Relaxed structures from a DFT study of trisilylamine adsorbed on hydroxylated rutile SnO2(110), with 4.7 terminal OH and 4.7 bridging OH per nm²

They can include metastable forms and reference structures, such as a clean host or a free molecule. Learned potentials proposed many of the starting structures, and made any amorphous part.

A slab (H24O108Sn48), relaxed in r2SCAN+rVV10 with the first 90 atoms held:
180
Lattice="11.7086 0 0 4.0184 10.9974 0 0 0 32" pbc="T T F"
H 0.828 0.143 5.003
H 3.453 1.976 5.006
H 6.062 3.806 5
H 8.692 5.643 5.003
H 11.317 7.475 5.007
H 13.927 9.304 5.001
O 2.922 1.295 5.444
O 5.537 3.125 5.444
O 8.164 4.962 5.444
O 10.786 6.794 5.445
O 13.402 8.622 5.445
O 4.319 10.459 5.444
H 6.565 1.755 5.693
H 9.187 3.588 5.692
H 11.807 5.422 5.694
H 2.718 7.256 5.695
H 5.341 9.089 5.694
H 7.963 10.921 5.693
O 7.095 1.01 6.107
O 9.716 2.843 6.107
O 12.337 4.676 6.109
O 3.249 6.51 6.108
O 5.871 8.343 6.108
O 8.492 10.176 6.108
O 9.669 0.12 7.24
O 12.29 1.953 7.241
O 3.202 3.786 7.242
O 5.824 5.619 7.24
O 8.445 7.452 7.241
O 11.066 9.284 7.242
Sn 2.659 1.777 7.392
Sn 5.279 3.61 7.392
Sn 7.901 5.443 7.391
Sn 10.522 7.275 7.392
Sn 13.143 9.109 7.392
Sn 4.056 10.942 7.392
Sn 8.5 1.793 7.465
Sn 11.122 3.626 7.466
Sn 2.034 5.459 7.466
Sn 4.655 7.292 7.465
Sn 7.277 9.125 7.465
Sn 9.898 10.958 7.466
O 4.719 1.633 7.638
O 7.339 3.466 7.635
O 9.961 5.299 7.638
O 12.582 7.132 7.638
O 3.494 8.965 7.635
O 6.116 10.798 7.637
O 7.262 0.776 8.745
O 9.883 2.609 8.745
O 12.504 4.442 8.746
O 3.417 6.274 8.745
O 6.038 8.107 8.745
O 8.659 9.94 8.746
O 11.658 0.071 9.449
O 2.571 1.904 9.449
O 5.192 3.738 9.449
O 7.813 5.571 9.449
O 10.434 7.403 9.45
O 13.056 9.236 9.45
Sn 1.314 0.911 10.747
O 5.114 1.058 10.712
Sn 3.936 2.744 10.747
O 7.735 2.891 10.712
Sn 6.556 4.577 10.747
O 10.356 4.724 10.713
Sn 9.178 6.41 10.747
O 12.977 6.557 10.713
Sn 11.799 8.243 10.747
O 3.89 8.39 10.713
Sn 14.42 10.076 10.748
O 6.511 10.223 10.714
Sn 7.173 0.904 10.802
Sn 9.794 2.737 10.802
Sn 12.415 4.57 10.802
Sn 3.328 6.403 10.802
Sn 5.949 8.236 10.802
Sn 8.57 10.069 10.803
O 9.226 0.759 10.857
O 11.847 2.592 10.857
O 2.76 4.425 10.857
O 5.381 6.258 10.858
O 8.002 8.091 10.858
O 10.623 9.924 10.857
O 2.657 1.782 12.054
O 5.278 3.615 12.054
O 7.899 5.448 12.054
O 10.52 7.28 12.055
O 13.141 9.114 12.055
O 4.054 10.947 12.054
O 7.124 0.977 12.847
O 9.742 2.809 12.847
O 12.368 4.644 12.847
O 8.519 10.139 12.847
O 3.28 6.475 12.85
O 5.899 8.306 12.85
O 9.642 0.166 14.042
O 12.261 1.996 14.041
O 3.176 3.832 14.046
O 5.797 5.663 14.047
O 8.417 7.495 14.047
O 11.041 9.329 14.047
Sn 5.845 0.013 14.15
Sn 11.695 0.018 14.101
Sn 2.606 1.854 14.099
Sn 5.23 3.685 14.098
Sn 11.088 3.678 14.145
Sn 7.85 5.518 14.099
Sn 10.47 7.352 14.101
Sn 13.094 9.184 14.101
O 4.665 1.698 14.19
Sn 8.467 1.846 14.156
O 7.289 3.531 14.186
O 9.91 5.364 14.194
Sn 13.71 5.514 14.159
O 12.528 7.196 14.19
Sn 4.622 7.344 14.162
O 3.443 9.03 14.19
Sn 7.239 9.177 14.159
O 6.063 10.864 14.188
O 7.211 0.851 15.45
O 12.452 4.503 15.446
O 8.616 10.011 15.445
O 9.835 2.689 15.453
O 3.36 6.358 15.46
O 5.983 8.184 15.461
O 11.601 0.144 16.158
O 2.509 1.985 16.155
O 5.146 3.809 16.151
O 7.765 5.637 16.157
O 10.379 7.477 16.162
O 13.015 9.309 16.156
O 12.905 6.609 17.236
O 6.482 10.3 17.229
O 5.073 1.126 17.257
O 7.692 2.965 17.26
O 10.32 4.794 17.301
O 3.848 8.454 17.298
Sn 1.281 0.951 17.433
Sn 3.903 2.789 17.426
Sn 6.514 4.63 17.438
Sn 9.139 6.457 17.434
Sn 11.772 8.293 17.429
Sn 7.122 0.977 17.506
Sn 9.739 2.808 17.507
Sn 12.374 4.634 17.495
Sn 3.273 6.479 17.525
Sn 5.899 8.312 17.528
Sn 8.523 10.139 17.498
Sn 14.389 10.123 17.453
O 2.74 4.46 17.641
O 9.196 0.799 17.658
O 11.814 2.628 17.694
O 5.348 6.302 17.658
O 7.978 8.129 17.654
O 10.596 9.963 17.655
O 2.681 1.746 18.795
O 5.302 3.568 18.79
O 7.92 5.413 18.795
O 10.531 7.264 18.804
O 13.168 9.062 18.793
O 4.094 10.902 18.797
H 3.202 0.992 19.204
H 5.822 2.813 19.2
H 8.426 4.658 19.213
H 13.702 8.296 19.195
H 4.634 10.143 19.203
H 11.016 6.568 19.297
O 2.876 6.92 19.447
O 8.154 10.554 19.448
O 6.757 1.386 19.453
O 9.316 3.178 19.459
O 12.201 5.064 19.474
O 5.613 8.826 19.451
H 13.929 6.273 19.756
H 6.449 9.145 19.824
H 7.578 1.669 19.881
H 8.975 10.805 19.895
H 10.114 3.355 19.97
H 12.467 4.339 20.048
